Relaxed structures from a DFT study of interstitial H in amorphous In-Ga-Zn oxide (In:Ga:Zn = 1:1:2)

They can include metastable forms and reference structures, such as a clean host or a free molecule. Learned potentials proposed many of the starting structures, and made any amorphous part.

A periodic cell (Ga18HIn18O90Zn36, charge +1), relaxed in HSE06:
163
Lattice="12.7258 0 0 0 12.7258 0 0 0 12.7258" pbc="T T T"
Zn 6.217 10.188 0.034
In 3.447 2.153 0.123
In 6.575 5.994 0.122
Zn 10.79 7.277 0.114
O 7.192 11.799 0.082
Ga 0.684 8.843 0.244
O 4.159 4.074 0.301
O 12.474 1.034 0.372
O 9.904 2.448 0.419
O 9.987 12.211 0.38
Zn 0.753 5.577 0.556
O 7.602 7.773 0.581
O 12.365 10.332 0.75
O 2.335 8.418 0.816
Ga 8.305 3.129 1.034
O 12.575 7.34 0.959
In 0.97 12.129 1.082
O 6.987 1.83 1.157
O 12.261 4.272 1.313
O 2.211 1.188 1.444
Zn 3.566 9.702 1.543
Zn 8.498 11.578 1.545
O 9.513 9.738 1.643
Zn 10.768 0.897 1.666
Zn 0.408 2.491 1.764
O 2.252 5.384 1.899
O 5.575 9.736 1.877
O 5.468 5.905 1.96
Ga 8.782 8.084 2.012
Ga 4.077 4.665 2.136
O 10.23 6.89 2.081
Zn 10.685 4.938 2.349
Zn 2.345 7.28 2.401
O 2.384 10.996 2.396
O 8.913 4.068 2.512
In 11.183 10.654 2.578
O 4.379 2.807 2.675
Zn 3.131 0.064 2.836
Zn 11.998 7.507 2.85
O 4.989 12.667 2.786
Zn 5.986 1.57 2.854
In 5.704 7.761 2.904
O 11.67 1.953 3.003
O 12.72 12.084 2.965
O 9.998 12.272 3.082
Ga 5.788 11.085 3.186
O 3.726 8.272 3.251
O 7.526 11.558 3.258
O 7.695 7.861 3.445
O 1.442 2.85 3.586
O 11.945 9.16 3.767
In 1.111 4.873 3.857
O 0.973 6.951 3.906
Ga 3.234 2.932 4.1
Ga 8.071 3.755 4.085
O 3.446 4.809 4.08
O 11.65 4.846 4.14
Zn 0.275 1.043 4.21
O 7.225 2.114 4.202
In 1.132 10.783 4.208
Ga 8.908 11.723 4.424
Zn 11.006 2.945 4.488
O 2.089 0.045 4.562
O 5.299 10.357 4.759
O 7.076 5.016 4.887
O 5.552 7.376 5.088
In 7.681 6.957 5.344
In 4.006 8.823 5.313
O 9.293 3.12 5.376
Zn 4.363 5.871 5.406
O 1.997 9.356 5.426
O 9.399 10.259 5.417
Zn 11.028 5.82 5.672
Ga 1.309 7.655 5.651
O 12.391 10.88 5.71
O 3.32 2.294 5.786
O 9.762 7.241 5.782
In 11.177 9.152 5.817
O 8.841 0.088 5.947
Ga 8.053 1.75 5.898
O 12.052 1.879 5.854
Ga 2.991 0.488 6.097
O 1.327 4.546 6.133
O 2.885 7.019 6.429
O 12.385 7.361 6.42
Zn 5.693 11.09 6.483
Zn 6.487 4.077 6.569
H 1.296 5.376 6.625
O 4.692 12.696 6.577
Zn 10.649 1.036 6.845
O 6.635 2.175 6.965
O 4.792 4.851 6.963
Zn 12.698 3.267 7.063
O 11.124 4.56 7.337
O 4.446 9.645 7.269
Zn 0.241 11.627 7.347
In 3.108 3.693 7.384
O 7.486 7.431 7.396
In 9.139 10.993 7.375
O 1.92 12.689 7.464
O 7.992 4.816 7.608
Zn 9.341 7.654 7.734
O 7.095 10.443 7.668
Ga 5.44 1.079 7.842
Zn 6.141 8.709 7.83
O 11.119 12.208 7.85
O 9.25 1.996 7.866
O 10.344 9.335 7.934
Ga 9.48 3.839 8.031
Zn 11.947 6.274 8.168
O 1.331 2.888 8.397
Zn 3.482 6.692 8.37
O 4.068 2.085 8.521
In 2.909 10.215 8.451
O 0.909 10.293 8.626
In 6.76 5.87 8.945
O 0.815 6.047 9.05
O 5.3 7.34 8.977
O 6.368 0.18 9.103
Zn 8.109 1.048 9.188
O 3.235 4.891 9.208
O 10.457 6.963 9.215
In 2.316 1.056 9.262
O 8.872 11.88 9.318
O 2.972 8.378 9.627
Zn 6.992 11.116 9.584
Ga 10.679 12.241 9.621
O 3.382 11.835 9.751
O 9.374 4.08 9.885
Zn 10.941 8.929 9.861
Zn 4.406 3.466 10.007
O 6.128 4.18 9.995
In 1.348 4.265 10.096
O 0.62 0.302 10.207
Zn 1.366 7.386 10.325
O 10.726 1.067 10.545
Ga 9.627 5.813 10.452
O 7.932 6.576 10.591
O 11.331 10.818 10.554
In 0.711 10.902 10.58
In 4.77 8.46 10.735
Zn 7.697 3.49 10.817
O 6.707 9.547 10.765
O 2.82 2.557 10.89
O 0.379 8.823 11.148
O 7.713 1.52 11.169
O 12.592 3.25 11.178
Ga 12.399 1.443 11.28
Zn 8.133 8.354 11.43
Ga 3.723 11.728 11.548
O 1.692 5.791 11.616
O 10.039 8.679 11.657
Zn 9.423 0.925 11.95
O 10.615 5.625 11.941
O 4.944 6.816 11.926
Zn 3.494 5.64 12.107
O 4.39 10.101 12.074
O 1.982 11.451 12.139
O 4.68 0.525 12.196
Ga 6.54 0.726 12.439
Zn 11.158 3.831 12.369
Zn 10.558 10.459 12.411
O 7.702 4.361 12.572

A periodic cell (Ga18HIn18O90Zn36, charge +1), relaxed in r2SCAN:
163
Lattice="12.7258 0 0 0 12.7258 0 0 0 12.7258" pbc="T T T"
In 6.558 5.975 0.047
Zn 6.236 10.143 0.025
In 3.502 2.196 0.111
Zn 10.802 7.27 0.119
O 7.202 11.764 0.059
O 12.482 1.028 0.339
O 4.352 4.066 0.253
Ga 0.676 8.835 0.254
O 9.989 12.206 0.349
O 9.911 2.427 0.407
Zn 0.747 5.567 0.569
O 7.567 7.798 0.574
O 12.357 10.326 0.742
O 2.323 8.425 0.838
Ga 8.306 3.113 1.016
O 12.573 7.326 0.986
In 0.987 12.132 1.053
O 7.002 1.8 1.167
O 12.272 4.27 1.317
O 2.226 1.217 1.418
Zn 3.582 9.706 1.507
Zn 8.507 11.58 1.523
Zn 10.785 0.872 1.61
O 2.523 5.513 1.591
O 9.528 9.742 1.608
Zn 0.452 2.505 1.732
O 5.592 9.743 1.87
O 5.607 5.865 1.987
Ga 8.788 8.087 1.978
Ga 4.184 4.661 2.114
O 10.216 6.868 2.075
Zn 10.685 4.92 2.327
Zn 2.37 7.241 2.429
O 2.432 11.023 2.368
O 8.914 4.054 2.493
In 11.201 10.638 2.579
O 4.428 2.813 2.689
O 5.005 12.686 2.747
Zn 3.151 0.108 2.807
Zn 6.025 1.563 2.885
O 11.693 1.915 2.944
Zn 11.977 7.442 2.877
In 5.735 7.763 2.858
O 0.017 12.072 2.942
O 10.025 12.273 3.077
O 3.738 8.274 3.244
Ga 5.799 11.102 3.164
O 7.533 11.608 3.225
O 7.736 7.931 3.446
O 1.431 2.883 3.526
O 11.93 9.107 3.775
O 3.407 4.857 4.027
O 0.951 6.882 3.965
Ga 3.221 2.97 4.066
Ga 8.047 3.782 4.058
Zn 0.283 1.012 4.176
O 7.279 2.113 4.226
In 0.971 4.791 4.217
O 11.519 4.787 4.17
In 1.187 10.794 4.186
Zn 10.948 2.826 4.398
Ga 8.905 11.749 4.41
O 2.101 0.073 4.533
O 5.352 10.398 4.76
O 7.093 5.05 4.896
O 5.592 7.383 5.052
In 7.699 7.02 5.331
In 4.072 8.85 5.304
O 9.325 3.247 5.376
Zn 4.399 5.869 5.355
O 2.041 9.373 5.408
O 9.343 10.25 5.404
Ga 1.437 7.621 5.64
O 12.373 10.948 5.643
Zn 10.504 5.335 5.718
O 12.039 1.846 5.807
O 3.292 2.332 5.759
O 9.849 7.132 5.821
In 11.148 9.205 5.773
O 8.875 0.118 5.932
Ga 8.092 1.797 5.953
Ga 3.002 0.521 6.075
O 1.24 4.575 6.244
O 3.017 7.081 6.409
O 4.719 0.028 6.529
Zn 5.715 11.146 6.491
Zn 6.477 4.111 6.568
O 12.64 7.826 6.747
Zn 10.676 1.001 6.83
O 4.793 4.884 6.948
O 6.644 2.226 6.984
Zn 0.02 3.24 7.007
In 2.977 3.818 7.309
O 4.479 9.695 7.267
Zn 0.23 11.629 7.308
O 11.048 4.441 7.411
O 7.499 7.456 7.397
In 9.133 10.984 7.386
O 1.974 12.583 7.444
H 0.217 8.415 7.473
O 8.025 4.821 7.613
Zn 9.365 7.612 7.748
O 7.095 10.458 7.671
Ga 5.412 1.142 7.831
O 9.219 1.947 7.842
O 11.108 12.173 7.847
Zn 6.145 8.737 7.858
O 10.354 9.305 7.923
Ga 9.421 3.764 8.15
Zn 11.859 5.988 8.29
O 1.282 2.845 8.435
Zn 3.477 6.721 8.353
In 2.882 10.282 8.371
O 4.025 2.143 8.473
O 0.845 10.203 8.546
In 6.73 5.875 8.917
O 5.288 7.365 8.975
O 6.331 0.182 9.073
O 0.744 6.071 9.103
Zn 8.076 1.018 9.191
In 2.313 1.074 9.244
O 3.196 4.935 9.159
O 10.409 6.898 9.247
O 8.852 11.87 9.337
O 2.928 8.413 9.59
Zn 6.951 11.126 9.593
Ga 10.669 12.224 9.629
O 3.365 11.843 9.744
Zn 10.944 8.877 9.875
Zn 4.355 3.525 9.971
O 9.332 4.025 9.975
O 6.103 4.178 9.96
In 1.353 4.271 10.114
O 0.593 0.268 10.152
Zn 1.373 7.378 10.351
O 10.711 1.075 10.514
Ga 9.551 5.783 10.521
O 11.313 10.784 10.544
In 0.706 10.862 10.533
O 7.859 6.56 10.64
In 4.713 8.466 10.735
O 6.689 9.546 10.742
Zn 7.609 3.436 10.828
O 2.807 2.583 10.885
Ga 12.4 1.433 11.242
O 7.69 1.485 11.163
O 12.569 3.245 11.174
O 0.344 8.804 11.151
Zn 8.113 8.371 11.424
Ga 3.716 11.724 11.543
O 1.67 5.803 11.617
O 10.026 8.648 11.653
Zn 9.41 0.918 11.924
O 10.591 5.607 11.977
O 4.882 6.869 11.998
O 4.383 10.103 12.101
O 1.97 11.422 12.108
O 4.677 0.511 12.189
Zn 11.152 3.81 12.373
Zn 3.407 5.736 12.394
Zn 10.549 10.436 12.409
Ga 6.529 0.692 12.455
O 7.729 4.346 12.545

A periodic cell (Ga18HIn18O90Zn36, charge +1), relaxed in HSE06:
163
Lattice="12.7258 0 0 0 12.7258 0 0 0 12.7258" pbc="T T T"
Zn 6.203 10.176 0.024
In 3.484 2.178 0.073
In 6.57 5.984 0.082
Zn 10.809 7.266 0.113
O 7.194 11.775 0.078
O 12.491 1.024 0.337
O 4.332 4.025 0.274
Ga 0.691 8.848 0.263
O 9.987 12.201 0.341
O 9.904 2.43 0.405
Zn 0.759 5.581 0.578
O 7.592 7.778 0.587
O 12.367 10.334 0.747
O 2.32 8.439 0.875
Ga 8.305 3.113 1.019
O 12.577 7.34 0.981
In 0.997 12.143 1.054
O 6.998 1.808 1.164
O 12.268 4.279 1.305
O 2.234 1.23 1.408
Zn 8.52 11.559 1.522
Zn 10.793 0.867 1.602
O 2.539 5.518 1.58
Zn 3.578 9.697 1.566
O 9.544 9.73 1.618
Zn 0.442 2.518 1.741
O 5.589 9.742 1.878
O 5.591 5.87 1.987
Ga 8.798 8.083 1.995
Ga 4.18 4.649 2.116
O 10.223 6.867 2.071
Zn 10.682 4.92 2.332
Zn 2.381 7.229 2.442
O 2.435 11.049 2.369
O 8.91 4.046 2.499
In 11.215 10.635 2.573
O 4.435 2.833 2.74
Zn 3.167 0.128 2.796
O 5.02 12.682 2.768
Zn 6.017 1.575 2.883
O 11.693 1.909 2.946
Zn 11.976 7.458 2.873
In 5.743 7.756 2.868
O 0.024 12.068 2.934
O 10.036 12.256 3.068
O 3.759 8.263 3.247
Ga 5.813 11.1 3.171
O 7.55 11.581 3.231
O 7.733 7.907 3.449
O 1.425 2.908 3.531
O 11.903 9.113 3.781
O 3.378 4.88 4.023
O 0.946 6.875 3.962
Ga 3.206 3.001 4.081
Ga 8.043 3.775 4.06
Zn 0.28 1.018 4.18
O 7.284 2.108 4.222
In 0.955 4.796 4.243
O 11.518 4.778 4.174
In 1.21 10.836 4.184
Zn 10.952 2.822 4.405
Ga 8.919 11.754 4.405
O 2.11 0.097 4.527
O 5.359 10.394 4.763
O 7.09 5.037 4.9
O 5.592 7.383 5.052
In 7.692 6.996 5.33
In 4.082 8.855 5.296
O 2.062 9.38 5.338
O 9.316 3.239 5.375
Zn 4.375 5.883 5.351
O 9.376 10.274 5.413
Ga 1.44 7.652 5.612
O 12.418 10.96 5.646
Zn 10.487 5.311 5.72
O 12.023 1.841 5.814
O 3.287 2.351 5.763
O 9.827 7.099 5.804
In 11.178 9.255 5.775
O 8.87 0.124 5.923
Ga 8.079 1.796 5.946
Ga 2.992 0.549 6.078
O 1.23 4.559 6.25
O 3.008 7.109 6.399
O 4.696 0.028 6.537
Zn 5.691 11.148 6.496
Zn 6.447 4.11 6.575
O 12.654 7.87 6.716
Zn 10.653 0.993 6.83
O 4.755 4.881 6.933
O 6.629 2.218 6.966
Zn 0.012 3.225 7.016
In 2.955 3.813 7.312
O 4.473 9.682 7.265
Zn 0.255 11.65 7.318
O 11.026 4.428 7.421
O 7.503 7.444 7.384
In 9.122 10.98 7.381
O 1.931 12.684 7.434
H 0.232 8.436 7.451
O 7.998 4.81 7.621
Zn 9.378 7.603 7.706
O 7.093 10.456 7.661
Ga 5.404 1.139 7.828
O 9.2 1.944 7.845
Zn 6.155 8.724 7.833
O 11.109 12.168 7.841
O 10.345 9.309 7.903
Ga 9.395 3.758 8.151
Zn 11.832 5.947 8.334
Zn 3.514 6.702 8.334
O 1.275 2.858 8.448
In 2.918 10.213 8.437
O 4.017 2.136 8.469
O 0.893 10.224 8.551
In 6.753 5.88 8.938
O 5.313 7.359 8.976
O 6.326 0.172 9.058
O 3.179 4.932 9.146
O 0.711 6.061 9.138
Zn 8.068 1.004 9.197
In 2.298 1.083 9.235
O 10.388 6.9 9.238
O 8.858 11.86 9.323
O 2.963 8.375 9.607
Zn 6.957 11.114 9.58
Ga 10.673 12.214 9.617
O 3.349 11.829 9.734
Zn 4.352 3.529 9.937
O 6.102 4.181 9.944
Zn 10.901 8.888 9.852
O 9.311 4.036 9.969
In 1.351 4.27 10.118
O 0.599 0.267 10.159
Zn 1.382 7.365 10.368
O 10.715 1.052 10.516
Ga 9.547 5.786 10.518
O 11.326 10.777 10.525
In 0.711 10.871 10.533
O 7.865 6.563 10.643
In 4.746 8.437 10.745
Zn 7.593 3.446 10.843
O 6.694 9.542 10.753
O 2.805 2.576 10.869
Ga 12.399 1.425 11.243
O 7.68 1.486 11.165
O 12.57 3.233 11.165
O 0.401 8.826 11.165
Zn 8.116 8.367 11.444
Ga 3.709 11.717 11.53
O 1.687 5.783 11.62
O 10.033 8.655 11.647
Zn 9.411 0.924 11.924
O 10.587 5.608 11.966
O 4.905 6.838 11.987
O 4.38 10.095 12.061
O 1.966 11.443 12.105
O 4.675 0.503 12.18
Zn 11.161 3.814 12.365
Zn 3.424 5.712 12.401
Zn 10.573 10.439 12.402
Ga 6.526 0.697 12.462
O 7.708 4.348 12.563

A periodic cell (Ga18HIn18O90Zn36, charge -1), relaxed in r2SCAN:
163
Lattice="12.7258 0 0 0 12.7258 0 0 0 12.7258" pbc="T T T"
In 3.548 2.214 0.128
In 6.566 5.841 0.095
Zn 6.347 10.122 0.053
O 7.213 11.804 0.149
O 4.442 4.09 0.227
Zn 10.827 7.225 0.205
Ga 0.702 8.83 0.21
O 12.482 0.996 0.39
O 10.021 12.149 0.38
O 9.963 2.39 0.452
Zn 0.776 5.548 0.571
O 7.72 7.5 0.801
O 2.36 8.411 0.76
O 12.386 10.306 0.754
Ga 8.365 3.104 1.04
O 12.628 7.321 0.975
In 1.022 12.098 1.054
O 7.034 1.832 1.166
O 2.261 1.181 1.395
O 12.319 4.257 1.356
Zn 3.642 9.684 1.46
O 2.565 5.474 1.563
Zn 8.529 11.545 1.578
Zn 10.814 0.864 1.674
O 9.518 9.692 1.707
Zn 0.466 2.456 1.751
O 5.725 9.685 1.86
O 5.674 5.779 2.047
Ga 4.214 4.645 2.11
O 10.341 6.853 2.198
Ga 8.875 8.014 2.172
Zn 10.742 4.899 2.387
Zn 2.404 7.233 2.365
O 2.453 10.978 2.36
O 8.952 4.081 2.503
O 4.424 2.775 2.615
In 11.21 10.622 2.589
O 5.034 12.675 2.623
Zn 3.178 0.055 2.813
Zn 6.041 1.547 2.85
In 5.831 7.708 2.849
Zn 12.114 7.468 2.897
O 0.027 12.066 2.949
O 11.698 1.944 3.012
O 3.821 8.234 3.118
Ga 5.811 11.091 3.097
O 10.021 12.273 3.051
O 7.538 11.594 3.304
O 1.479 2.821 3.51
O 7.769 7.941 3.595
O 12.01 9.143 3.782
O 1.041 6.81 3.853
Ga 3.269 2.926 4.037
O 3.443 4.811 3.995
O 7.302 2.119 4.145
Ga 8.072 3.808 4.069
In 1.039 4.745 4.143
Zn 0.286 1.002 4.219
O 11.594 4.8 4.198
In 1.18 10.746 4.18
Ga 8.954 11.75 4.432
O 2.121 0.046 4.524
Zn 10.97 2.89 4.492
O 5.088 10.475 4.615
O 7.066 5.058 4.872
O 5.558 7.364 5.042
In 3.984 8.789 5.21
O 1.944 9.185 5.253
O 9.291 3.2 5.386
Zn 4.364 5.857 5.351
O 9.512 10.286 5.384
In 7.643 6.999 5.474
O 3.395 2.334 5.731
Zn 10.941 5.814 5.677
Ga 1.338 7.477 5.671
O 12.468 10.933 5.722
O 12.059 1.876 5.84
O 8.934 0.149 5.924
Ga 8.096 1.789 5.884
O 9.731 7.251 5.875
In 11.275 9.177 5.859
Ga 2.966 0.557 6.083
O 1.274 4.543 6.179
Zn 5.643 11.108 6.312
O 2.96 7.005 6.41
O 12.375 7.344 6.391
Zn 6.454 4.145 6.546
O 4.636 12.707 6.633
O 6.618 2.254 6.841
Zn 10.707 1.041 6.886
O 4.765 4.881 6.939
Zn 12.708 3.327 7.034
O 4.438 9.621 7.086
In 2.954 3.829 7.305
O 11.083 4.579 7.323
O 1.811 0.218 7.422
O 7.127 10.605 7.405
In 9.181 11.006 7.355
Zn 0.343 11.657 7.363
O 7.458 7.586 7.525
O 7.982 4.904 7.568
Ga 5.38 1.25 7.752
O 9.251 2.034 7.836
Zn 9.339 7.727 7.809
O 11.149 12.196 7.874
Ga 9.457 3.889 7.999
Zn 6.051 8.841 8.003
O 10.419 9.357 7.959
Zn 11.937 6.256 8.106
Zn 3.497 6.701 8.345
O 4.012 2.235 8.455
O 1.237 2.924 8.467
In 3.256 10.248 8.632
O 1.177 10.372 8.578
In 6.787 5.919 8.98
O 6.355 0.485 9.063
O 5.254 7.257 9.056
Zn 8.166 1.105 9.191
O 3.173 4.941 9.171
O 0.674 6.053 9.166
Zn 6.681 11.36 9.216
In 2.299 1.156 9.274
O 10.454 6.972 9.254
O 8.8 11.895 9.299
O 5.408 9.999 9.584
Ga 10.627 12.2 9.633
O 2.925 8.343 9.671
O 3.383 12.03 9.803
O 9.346 4.107 9.858
Zn 11.036 8.846 9.947
Zn 4.377 3.581 9.968
O 6.143 4.211 10.024
In 1.326 4.29 10.134
O 0.618 0.308 10.23
Zn 1.358 7.373 10.338
O 10.699 1.044 10.547
Ga 9.632 5.816 10.499
O 11.342 10.788 10.541
In 0.759 10.907 10.509
O 7.937 6.603 10.697
Zn 7.696 3.434 10.785
In 4.694 8.437 10.803
O 2.833 2.633 10.915
O 0.317 8.82 11.112
O 7.76 1.493 11.194
O 12.58 3.232 11.245
Ga 12.379 1.426 11.292
H 7.077 9.394 11.437
O 1.699 5.807 11.633
Ga 3.782 11.742 11.569
Zn 8.192 8.261 11.763
O 10.099 8.622 11.756
Zn 9.43 0.862 11.982
O 10.626 5.596 11.991
O 4.943 6.908 12.134
O 2.023 11.364 12.122
O 4.726 0.55 12.2
O 4.465 10.146 12.215
Zn 11.169 3.81 12.428
Zn 3.442 5.745 12.38
Zn 10.605 10.426 12.409
Ga 6.568 0.719 12.463
O 7.832 4.306 12.521

A periodic cell (Ga18HIn18O90Zn36, charge -1), relaxed in HSE06:
163
Lattice="12.7258 0 0 0 12.7258 0 0 0 12.7258" pbc="T T T"
In 3.529 2.191 0.091
In 6.575 5.871 0.145
Zn 6.323 10.131 0.065
O 7.21 11.801 0.148
Zn 10.827 7.225 0.196
Ga 0.704 8.841 0.223
O 4.408 4.046 0.259
O 12.494 0.997 0.389
O 9.954 2.403 0.442
O 10.017 12.156 0.37
Zn 0.788 5.564 0.578
O 7.743 7.505 0.788
O 2.348 8.422 0.796
O 12.389 10.317 0.76
Ga 8.359 3.106 1.037
O 12.623 7.331 0.972
In 1.027 12.11 1.065
O 7.039 1.826 1.165
O 12.308 4.268 1.336
O 2.272 1.189 1.39
Zn 3.635 9.685 1.483
O 2.573 5.489 1.562
Zn 8.538 11.534 1.569
Zn 10.816 0.863 1.664
O 9.527 9.688 1.715
Zn 0.449 2.475 1.756
O 5.71 9.684 1.875
O 5.637 5.805 2.05
Ga 4.2 4.634 2.119
O 10.335 6.86 2.191
Ga 8.872 8.019 2.175
Zn 10.737 4.907 2.383
Zn 2.408 7.232 2.388
O 2.448 10.994 2.365
O 8.947 4.077 2.5
In 11.216 10.62 2.583
O 4.436 2.794 2.676
O 5.042 12.67 2.676
Zn 3.184 0.063 2.809
Zn 6.035 1.559 2.849
Zn 12.106 7.479 2.892
In 5.81 7.717 2.886
O 0.029 12.059 2.95
O 11.695 1.939 3.01
O 10.032 12.26 3.046
O 3.818 8.236 3.147
Ga 5.826 11.086 3.114
O 7.554 11.577 3.299
O 1.469 2.848 3.509
O 7.754 7.922 3.586
O 11.99 9.148 3.784
O 1.026 6.808 3.86
O 3.408 4.829 3.998
O 7.307 2.126 4.141
Ga 3.25 2.949 4.056
Ga 8.076 3.808 4.069
Zn 0.284 1.01 4.219
In 1.029 4.754 4.172
O 11.592 4.804 4.194
In 1.184 10.766 4.183
Ga 8.963 11.753 4.425
O 2.119 0.052 4.527
Zn 10.979 2.893 4.495
O 5.144 10.43 4.63
O 7.086 5.061 4.877
O 5.551 7.362 5.056
In 3.986 8.796 5.229
O 1.954 9.196 5.22
O 9.292 3.193 5.378
Zn 4.334 5.867 5.358
O 9.527 10.306 5.393
In 7.638 6.997 5.469
O 3.356 2.337 5.737
Zn 10.926 5.802 5.683
Ga 1.331 7.507 5.657
O 12.494 10.909 5.734
O 12.052 1.876 5.845
O 8.927 0.155 5.912
Ga 8.091 1.792 5.87
O 9.722 7.246 5.856
In 11.275 9.189 5.854
Ga 2.964 0.558 6.085
O 1.268 4.538 6.192
Zn 5.635 11.113 6.325
O 2.944 7.029 6.407
O 12.376 7.366 6.389
Zn 6.448 4.154 6.55
O 4.646 0.001 6.598
O 6.621 2.257 6.829
Zn 10.689 1.037 6.881
O 4.737 4.856 6.915
Zn 12.704 3.321 7.045
O 4.425 9.635 7.098
In 2.94 3.812 7.307
O 11.075 4.583 7.327
O 1.825 0.206 7.427
O 7.133 10.601 7.407
In 9.177 11.006 7.352
Zn 0.355 11.641 7.378
O 7.458 7.582 7.506
O 7.976 4.903 7.578
Ga 5.385 1.251 7.735
O 9.25 2.039 7.839
Zn 9.342 7.722 7.784
O 10.405 9.364 7.944
O 11.155 12.196 7.866
Ga 9.449 3.888 8.003
Zn 6.052 8.837 7.996
Zn 11.956 6.264 8.097
Zn 3.505 6.69 8.341
O 4.008 2.215 8.441
O 1.24 2.914 8.473
O 1.196 10.37 8.605
In 3.263 10.226 8.661
O 6.356 0.474 9.036
In 6.801 5.923 8.987
O 5.266 7.245 9.043
Zn 8.162 1.095 9.188
O 3.159 4.928 9.152
O 0.653 6.045 9.202
O 10.462 6.979 9.235
Zn 6.682 11.351 9.209
In 2.303 1.143 9.268
O 8.816 11.894 9.286
O 5.418 9.979 9.591
Ga 10.64 12.198 9.62
O 2.944 8.323 9.678
O 3.384 12.011 9.812
Zn 4.38 3.575 9.929
O 9.342 4.114 9.858
Zn 11.017 8.859 9.929
O 6.146 4.201 9.98
In 1.327 4.284 10.128
O 0.636 0.303 10.237
Zn 1.368 7.364 10.359
O 10.718 1.028 10.547
Ga 9.646 5.824 10.475
O 11.358 10.791 10.527
In 0.768 10.909 10.522
O 7.96 6.611 10.665
Zn 7.684 3.456 10.798
In 4.713 8.418 10.795
O 2.84 2.616 10.894
O 0.351 8.834 11.129
O 7.75 1.499 11.191
O 12.591 3.221 11.234
Ga 12.391 1.419 11.291
H 7.057 9.375 11.446
O 1.717 5.782 11.633
Ga 3.779 11.729 11.575
Zn 8.208 8.254 11.745
O 10.109 8.637 11.745
Zn 9.435 0.88 11.971
O 10.61 5.601 11.98
O 4.963 6.873 12.095
O 2.018 11.382 12.132
O 4.729 0.536 12.206
O 4.454 10.129 12.204
Zn 11.179 3.818 12.406
Zn 3.457 5.72 12.391
Zn 10.626 10.44 12.398
Ga 6.572 0.717 12.465
O 7.782 4.31 12.542
